Relaxed structures: Ag(001) on Al2O3(01−12) (corundum structure)

The metal film is strained to fit the substrate, and the learned potential PET-MAD placed it. DFT then relaxed the substrate's upper half and the film's two nearest planes, with the rest of the film rigid.

The substrate's slab alone (72 Al and 108 O atoms), relaxed in r2SCAN+rVV10:
180
Lattice="0 10.241 0 -14.2563 -5.1205 0 0 0 28.4603" pbc="T T F"
O -13.491 -3.668 5.5
O -12.646 -1.107 5.5
O -7.894 -1.107 5.5
O -3.142 -1.107 5.5
O -13.491 1.453 5.5
O -8.739 1.453 5.5
O -3.987 1.453 5.5
O -12.646 4.013 5.5
O -7.894 4.013 5.5
O -3.142 4.013 5.5
O -8.739 6.573 5.5
O -3.987 6.573 5.5
Al -14.122 -2.001 5.905
Al -9.37 -2.001 5.905
Al -12.015 0.559 5.905
Al -7.263 0.559 5.905
Al -2.511 0.559 5.905
Al -14.122 3.12 5.905
Al -9.37 3.12 5.905
Al -4.618 3.12 5.905
Al -12.015 5.68 5.905
Al -7.263 5.68 5.905
Al -2.511 5.68 5.905
Al -4.618 8.24 5.905
O -10.951 -3.086 6.42
O -10.434 -0.525 6.42
O -5.682 -0.525 6.42
O -10.951 2.035 6.42
O -6.199 2.035 6.42
O -1.447 2.035 6.42
O -10.434 4.595 6.42
O -5.682 4.595 6.42
O -0.93 4.595 6.42
O -6.199 7.155 6.42
O -1.447 7.155 6.42
O -0.93 9.716 6.42
Al -11.865 -1.644 7.186
Al -7.113 -1.644 7.186
Al -9.52 0.916 7.186
Al -4.768 0.916 7.186
Al -0.016 0.916 7.186
Al -11.865 3.477 7.186
Al -7.113 3.477 7.186
Al -2.361 3.477 7.186
Al -9.52 6.037 7.186
Al -4.768 6.037 7.186
Al -0.016 6.037 7.186
Al -2.361 8.597 7.186
O -13.524 -2.384 7.635
O -8.771 -2.384 7.635
O -12.614 0.176 7.635
O -7.862 0.176 7.635
O -3.11 0.176 7.635
O -13.524 2.736 7.635
O -8.771 2.736 7.635
O -4.019 2.736 7.635
O -12.614 5.297 7.635
O -7.862 5.297 7.635
O -3.11 5.297 7.635
O -4.019 7.857 7.635
O -11.143 -1.558 8.912
O -6.391 -1.558 8.912
O -10.242 1.002 8.912
O -5.49 1.002 8.912
O -0.738 1.002 8.912
O -11.143 3.562 8.912
O -6.391 3.562 8.912
O -1.639 3.562 8.912
O -10.242 6.123 8.912
O -5.49 6.122 8.912
O -0.738 6.122 8.912
O -1.639 8.683 8.912
Al -14.255 -2.33 9.304
Al -9.502 -2.33 9.304
Al -11.883 0.23 9.304
Al -7.13 0.23 9.304
Al -2.378 0.23 9.304
Al -14.255 2.791 9.304
Al -9.502 2.791 9.304
Al -4.75 2.791 9.304
Al -11.883 5.351 9.304
Al -7.13 5.351 9.304
Al -2.378 5.351 9.304
Al -4.75 7.911 9.304
O -12.8 -3.448 9.998
O -13.336 -0.888 9.999
O -8.584 -0.888 9.999
O -3.832 -0.888 9.999
O -12.8 1.672 9.998
O -8.048 1.672 9.998
O -3.296 1.672 9.998
O -13.336 4.233 9.999
O -8.584 4.233 9.999
O -3.832 4.233 9.999
O -8.048 6.793 9.998
O -3.296 6.793 9.998
Al -14.255 -4.566 10.691
Al -11.882 -2.006 10.691
Al -7.13 -2.006 10.691
Al -14.255 0.554 10.691
Al -9.502 0.554 10.691
Al -4.75 0.554 10.691
Al -11.882 3.115 10.691
Al -7.13 3.115 10.691
Al -2.378 3.115 10.691
Al -9.502 5.675 10.691
Al -4.75 5.675 10.691
Al -2.378 8.235 10.691
O -10.242 -2.778 11.082
O -11.143 -0.217 11.082
O -6.391 -0.217 11.082
O -1.639 -0.217 11.082
O -10.242 2.343 11.082
O -5.49 2.343 11.082
O -0.738 2.343 11.082
O -11.143 4.903 11.082
O -6.391 4.903 11.082
O -1.639 4.903 11.082
O -5.49 7.463 11.082
O -0.738 7.463 11.082
O -13.524 -4.512 12.359
O -12.613 -1.952 12.359
O -7.861 -1.952 12.359
O -13.524 0.608 12.359
O -8.772 0.609 12.359
O -4.02 0.609 12.359
O -12.613 3.169 12.359
O -7.861 3.169 12.359
O -3.109 3.169 12.359
O -8.772 5.729 12.359
O -4.02 5.729 12.359
O -3.109 8.289 12.359
Al -9.52 -2.692 12.808
Al -11.865 -0.132 12.808
Al -7.113 -0.132 12.808
Al -2.361 -0.132 12.808
Al -9.52 2.429 12.808
Al -4.768 2.429 12.808
Al -0.016 2.429 12.808
Al -11.865 4.989 12.808
Al -7.113 4.989 12.808
Al -2.361 4.989 12.808
Al -4.768 7.549 12.808
Al -0.016 7.549 12.808
O -10.951 -3.81 13.573
O -10.434 -1.25 13.573
O -5.682 -1.25 13.573
O -10.951 1.31 13.573
O -6.199 1.31 13.573
O -1.447 1.31 13.573
O -10.434 3.87 13.573
O -5.682 3.87 13.573
O -0.93 3.87 13.573
O -6.199 6.431 13.573
O -1.447 6.431 13.573
O -0.93 8.991 13.573
Al -14.122 -4.895 14.088
Al -12.015 -2.335 14.088
Al -7.263 -2.335 14.088
Al -14.122 0.226 14.088
Al -9.37 0.226 14.088
Al -4.618 0.226 14.088
Al -12.015 2.786 14.088
Al -7.263 2.786 14.088
Al -2.511 2.786 14.088
Al -9.37 5.346 14.088
Al -4.618 5.346 14.088
Al -2.511 7.906 14.088
O -13.491 -3.228 14.493
O -12.646 -0.667 14.493
O -7.894 -0.667 14.493
O -3.142 -0.667 14.493
O -13.491 1.893 14.493
O -8.739 1.893 14.493
O -3.987 1.893 14.493
O -12.646 4.453 14.493
O -7.894 4.453 14.493
O -3.142 4.453 14.493
O -8.739 7.013 14.493
O -3.987 7.013 14.493

The strained film alone (68 Ag atoms), relaxed in r2SCAN+rVV10:
68
Lattice="0 10.241 0 -14.2563 -5.1205 0 0 0 28.4603" pbc="T T F"
Ag -10.08 -3.124 16.873
Ag -7.564 -1.618 16.873
Ag -11.757 -0.715 16.873
Ag -5.049 -0.112 16.873
Ag -9.242 0.791 16.873
Ag -2.533 1.394 16.873
Ag -13.435 1.695 16.873
Ag -6.726 2.297 16.873
Ag -0.017 2.9 16.873
Ag -10.919 3.201 16.873
Ag -4.21 3.803 16.873
Ag -8.403 4.707 16.873
Ag -1.694 5.309 16.873
Ag -12.596 5.611 16.873
Ag -5.887 6.213 16.873
Ag -3.371 7.719 16.873
Ag -0.856 9.225 16.873
Ag -12.176 -2.672 18.843
Ag -9.66 -1.166 18.843
Ag -2.951 -0.564 18.843
Ag -13.853 -0.263 18.843
Ag -7.145 0.34 18.843
Ag -0.436 0.942 18.843
Ag -11.338 1.243 18.843
Ag -4.629 1.846 18.843
Ag -8.822 2.75 18.843
Ag -2.113 3.352 18.843
Ag -13.015 3.653 18.843
Ag -6.306 4.255 18.843
Ag -10.499 5.159 18.843
Ag -3.79 5.761 18.843
Ag -7.983 6.665 18.843
Ag -1.274 7.268 18.843
Ag -5.467 8.171 18.843
Ag -10.077 -3.122 20.859
Ag -7.562 -1.616 20.859
Ag -11.755 -0.713 20.859
Ag -5.046 -0.11 20.859
Ag -9.239 0.793 20.859
Ag -2.53 1.396 20.859
Ag -13.432 1.697 20.859
Ag -6.723 2.299 20.859
Ag -0.014 2.902 20.859
Ag -10.916 3.203 20.859
Ag -4.207 3.805 20.859
Ag -8.4 4.709 20.859
Ag -1.691 5.312 20.859
Ag -12.593 5.613 20.859
Ag -5.884 6.215 20.859
Ag -3.369 7.721 20.859
Ag -0.853 9.227 20.859
Ag -12.174 -2.67 22.897
Ag -9.658 -1.164 22.897
Ag -2.949 -0.562 22.897
Ag -13.851 -0.261 22.897
Ag -7.142 0.342 22.897
Ag -0.433 0.944 22.897
Ag -11.335 1.245 22.897
Ag -4.626 1.848 22.897
Ag -8.82 2.751 22.897
Ag -2.111 3.354 22.897
Ag -13.012 3.655 22.897
Ag -6.304 4.257 22.897
Ag -10.497 5.161 22.897
Ag -3.788 5.763 22.897
Ag -7.981 6.667 22.897
Ag -1.272 7.269 22.897
Ag -5.465 8.173 22.897
